Relaxed structures: Fm-3m Cu(110) on R-3c Al2O3(01-12)

8 cells of Cu(110) on 3 of Al2O3(01-12), with [1-10] along [01-1-1]; the film is strained by +1.3% and −0.2% in the plane and +0.0% along its normal. The learned potential PET-MAD placed the film on the substrate, for up to three pairs of terminations. DFT then relaxed up to 6 Å on each side of the interface, with the rest of the substrate held and the rest of the film rigid, and the same atoms of each slab alone.

The interface (Al60Cu80O90), relaxed in r2SCAN+rVV10:
230
Lattice="0 5.1145 0 -14.2472 0 0 0 0 43.2" pbc="T T F"
O -11.106 1.017 7.147
O -6.357 1.017 7.147
O -1.608 1.017 7.147
O -10.264 3.575 7.148
O -5.515 3.575 7.148
O -0.766 3.575 7.148
Al -9.633 0.123 7.555
Al -4.884 0.123 7.555
Al -0.135 0.123 7.555
Al -11.737 2.68 7.555
Al -6.988 2.68 7.555
Al -2.239 2.68 7.555
O -13.317 1.597 8.061
O -8.568 1.597 8.061
O -3.819 1.597 8.061
O -12.803 4.154 8.061
O -8.053 4.154 8.061
O -3.304 4.154 8.061
Al -11.89 0.474 8.836
Al -7.141 0.474 8.836
Al -2.392 0.474 8.836
Al -14.229 3.032 8.837
Al -9.48 3.032 8.837
Al -4.731 3.032 8.837
O -11.137 2.291 9.286
O -6.388 2.291 9.286
O -1.639 2.291 9.286
O -10.233 4.849 9.287
O -5.484 4.849 9.287
O -0.735 4.849 9.287
O -12.609 0.562 10.562
O -7.86 0.562 10.562
O -3.111 0.562 10.562
O -13.511 3.118 10.563
O -8.762 3.118 10.563
O -4.013 3.118 10.563
Al -11.872 2.348 10.948
Al -7.122 2.348 10.948
Al -2.373 2.348 10.948
Al -9.499 4.905 10.949
Al -4.75 4.905 10.949
Al -0.001 4.905 10.949
O -10.418 1.233 11.656
O -5.669 1.233 11.656
O -0.92 1.233 11.656
O -10.953 3.791 11.656
O -6.203 3.791 11.656
O -1.454 3.791 11.656
Al -11.873 0.119 12.364
Al -7.124 0.119 12.364
Al -2.374 0.119 12.364
Al -9.498 2.676 12.364
Al -4.749 2.676 12.364
Al 0 2.676 12.364
O -12.6 1.909 12.72
O -7.851 1.909 12.72
O -3.102 1.909 12.72
O -13.52 4.466 12.72
O -8.771 4.466 12.72
O -4.022 4.466 12.72
O -11.145 0.206 14.065
O -6.396 0.206 14.065
O -1.647 0.206 14.065
O -10.225 2.763 14.065
O -5.476 2.763 14.065
O -0.727 2.763 14.065
Al -11.873 1.996 14.42
Al -7.124 1.996 14.42
Al -2.374 1.996 14.42
Al -9.498 4.553 14.42
Al -4.749 4.553 14.42
Al 0 4.553 14.42
O -13.327 0.881 15.128
O -8.578 0.881 15.128
O -3.829 0.881 15.128
O -12.793 3.438 15.128
O -8.044 3.438 15.128
O -3.295 3.438 15.128
Al -9.498 2.323 15.836
Al -4.749 2.323 15.836
Al 0 2.323 15.836
Al -11.873 4.881 15.836
Al -7.124 4.881 15.836
Al -2.374 4.881 15.836
O -11.145 1.556 16.191
O -6.396 1.556 16.191
O -1.647 1.556 16.191
O -10.225 4.114 16.191
O -5.476 4.114 16.191
O -0.727 4.114 16.191
O -13.52 2.411 17.537
O -8.771 2.411 17.537
O -4.022 2.411 17.537
O -12.6 4.968 17.537
O -7.851 4.968 17.537
O -3.102 4.968 17.537
Al -11.873 1.643 17.892
Al -7.124 1.643 17.892
Al -2.374 1.643 17.892
Al -9.498 4.201 17.892
Al -4.749 4.201 17.892
Al 0 4.201 17.892
O -10.418 0.529 18.592
O -5.669 0.527 18.597
O -0.92 0.527 18.589
O -10.953 3.085 18.589
O -6.204 3.084 18.597
O -1.455 3.087 18.592
Al -9.492 1.971 19.304
Al -4.753 1.969 19.313
Al -0.001 1.967 19.29
Al -11.871 4.525 19.29
Al -7.12 4.526 19.313
Al -2.381 4.528 19.303
O -12.602 1.205 19.674
O -7.852 1.203 19.684
O -3.108 1.204 19.681
O -13.518 3.762 19.674
O -8.765 3.761 19.681
O -4.021 3.76 19.684
O -10.213 2.047 20.985
O -5.473 2.033 21.001
O -0.729 2.034 20.967
O -11.144 4.591 20.967
O -6.4 4.59 21.001
O -1.66 4.604 20.985
Al -11.849 1.297 21.363
Al -7.129 1.282 21.397
Al -2.381 1.286 21.392
Al -9.492 3.843 21.393
Al -4.745 3.839 21.397
Al -0.024 3.854 21.363
O -13.311 0.153 22.123
O -8.589 0.168 22.145
O -12.809 2.711 22.123
O -3.284 2.725 22.144
O -3.808 0.174 22.158
O -8.064 2.731 22.159
Al -0.038 1.641 22.693
Al -11.835 4.199 22.692
Al -9.543 1.647 22.798
Al -4.825 1.646 22.802
Al -7.049 4.204 22.804
Al -2.33 4.204 22.796
O -11.103 0.768 23.059
O -6.408 0.808 23.112
O -1.548 0.752 23.116
O -10.326 3.309 23.117
O -0.771 3.325 23.059
O -5.465 3.365 23.112
Cu -7.626 0.717 24.914
Cu -4.26 3.274 24.914
Cu -11.287 0.718 25.019
Cu -0.71 0.716 25.021
Cu -11.177 3.272 25.021
Cu -0.6 3.276 25.02
Cu -4.159 0.702 25.108
Cu -7.729 3.26 25.107
Cu -13.077 1.986 26.118
Cu -13.057 4.544 26.118
Cu -9.448 1.941 26.165
Cu -5.93 1.982 26.243
Cu -2.448 2.022 26.195
Cu -5.959 4.539 26.243
Cu -2.439 4.499 26.165
Cu -9.44 4.579 26.195
Cu -11.288 0.709 27.424
Cu -0.619 0.704 27.415
Cu -11.268 3.261 27.415
Cu -0.6 3.267 27.425
Cu -7.702 0.715 27.462
Cu -4.164 0.7 27.521
Cu -7.725 3.257 27.521
Cu -4.186 3.272 27.461
Cu -13.066 1.987 28.682
Cu -9.517 1.986 28.705
Cu -5.942 1.988 28.743
Cu -2.374 1.988 28.706
Cu -13.069 4.545 28.682
Cu -9.514 4.546 28.706
Cu -5.946 4.545 28.743
Cu -2.371 4.544 28.705
Cu -11.293 0.709 29.939
Cu -0.589 0.711 29.939
Cu -11.299 3.268 29.94
Cu -0.595 3.266 29.939
Cu -7.74 0.711 29.959
Cu -4.155 0.711 29.98
Cu -7.733 3.268 29.98
Cu -4.148 3.268 29.958
Cu -13.068 1.989 31.225
Cu -9.506 1.989 31.225
Cu -5.944 1.989 31.225
Cu -2.382 1.989 31.225
Cu -13.068 4.546 31.225
Cu -9.506 4.546 31.225
Cu -5.944 4.546 31.225
Cu -2.382 4.546 31.225
Cu -11.287 0.711 32.459
Cu -7.725 0.711 32.459
Cu -4.163 0.711 32.459
Cu -0.601 0.711 32.459
Cu -11.287 3.268 32.459
Cu -7.725 3.268 32.459
Cu -4.163 3.268 32.459
Cu -0.601 3.268 32.459
Cu -13.068 1.99 33.692
Cu -9.506 1.99 33.692
Cu -5.944 1.99 33.692
Cu -2.382 1.99 33.692
Cu -13.068 4.548 33.692
Cu -9.506 4.548 33.692
Cu -5.944 4.548 33.692
Cu -2.382 4.548 33.692
Cu -11.288 0.709 34.988
Cu -7.726 0.709 34.988
Cu -4.164 0.709 34.988
Cu -0.602 0.709 34.988
Cu -11.288 3.266 34.988
Cu -7.726 3.266 34.988
Cu -4.164 3.266 34.988
Cu -0.602 3.266 34.988
Cu -13.069 1.986 36.117
Cu -9.507 1.986 36.117
Cu -5.946 1.986 36.117
Cu -2.384 1.986 36.117
Cu -13.069 4.543 36.117
Cu -9.507 4.543 36.117
Cu -5.946 4.543 36.117
Cu -2.384 4.543 36.117

The strained slab of Fm-3m Cu(110) alone (Cu80), relaxed in r2SCAN+rVV10:
80
Lattice="0 5.1145 0 -14.2472 0 0 0 0 25.6" pbc="T T F"
Cu -11.287 0.719 7.233
Cu -7.725 0.719 7.233
Cu -4.163 0.719 7.233
Cu -0.601 0.719 7.233
Cu -11.287 3.276 7.233
Cu -7.725 3.276 7.233
Cu -4.163 3.276 7.233
Cu -0.601 3.276 7.233
Cu -13.068 1.998 8.356
Cu -9.506 1.998 8.356
Cu -5.944 1.998 8.356
Cu -2.382 1.998 8.356
Cu -13.068 4.555 8.356
Cu -9.506 4.555 8.356
Cu -5.944 4.555 8.356
Cu -2.382 4.555 8.356
Cu -11.287 0.72 9.664
Cu -7.725 0.72 9.664
Cu -4.163 0.72 9.664
Cu -0.601 0.72 9.664
Cu -11.287 3.277 9.664
Cu -7.725 3.277 9.664
Cu -4.163 3.277 9.664
Cu -0.601 3.277 9.664
Cu -13.068 1.998 10.903
Cu -9.506 1.998 10.903
Cu -5.944 1.998 10.903
Cu -2.382 1.998 10.903
Cu -13.068 4.556 10.903
Cu -9.506 4.556 10.903
Cu -5.944 4.556 10.903
Cu -2.382 4.556 10.903
Cu -11.287 0.72 12.156
Cu -7.725 0.72 12.156
Cu -4.163 0.72 12.156
Cu -0.601 0.72 12.156
Cu -11.287 3.277 12.156
Cu -7.725 3.277 12.156
Cu -4.163 3.277 12.156
Cu -0.601 3.277 12.156
Cu -13.067 1.998 13.422
Cu -9.506 1.998 13.422
Cu -5.944 1.998 13.422
Cu -2.382 1.998 13.422
Cu -13.067 4.556 13.422
Cu -9.506 4.556 13.422
Cu -5.944 4.556 13.422
Cu -2.382 4.556 13.422
Cu -11.287 0.72 14.656
Cu -7.725 0.72 14.656
Cu -4.163 0.72 14.656
Cu -0.601 0.72 14.656
Cu -11.287 3.277 14.656
Cu -7.725 3.277 14.656
Cu -4.163 3.277 14.656
Cu -0.601 3.277 14.656
Cu -13.068 2 15.889
Cu -9.506 2 15.889
Cu -5.944 2 15.889
Cu -2.382 2 15.889
Cu -13.068 4.557 15.889
Cu -9.506 4.557 15.889
Cu -5.944 4.557 15.889
Cu -2.382 4.557 15.889
Cu -11.288 0.718 17.185
Cu -7.726 0.718 17.185
Cu -4.164 0.718 17.185
Cu -0.602 0.718 17.185
Cu -11.288 3.275 17.185
Cu -7.726 3.275 17.185
Cu -4.164 3.275 17.185
Cu -0.602 3.275 17.185
Cu -13.069 1.995 18.314
Cu -9.507 1.995 18.314
Cu -5.946 1.995 18.314
Cu -2.384 1.995 18.314
Cu -13.069 4.552 18.314
Cu -9.507 4.552 18.314
Cu -5.946 4.552 18.314
Cu -2.384 4.552 18.314
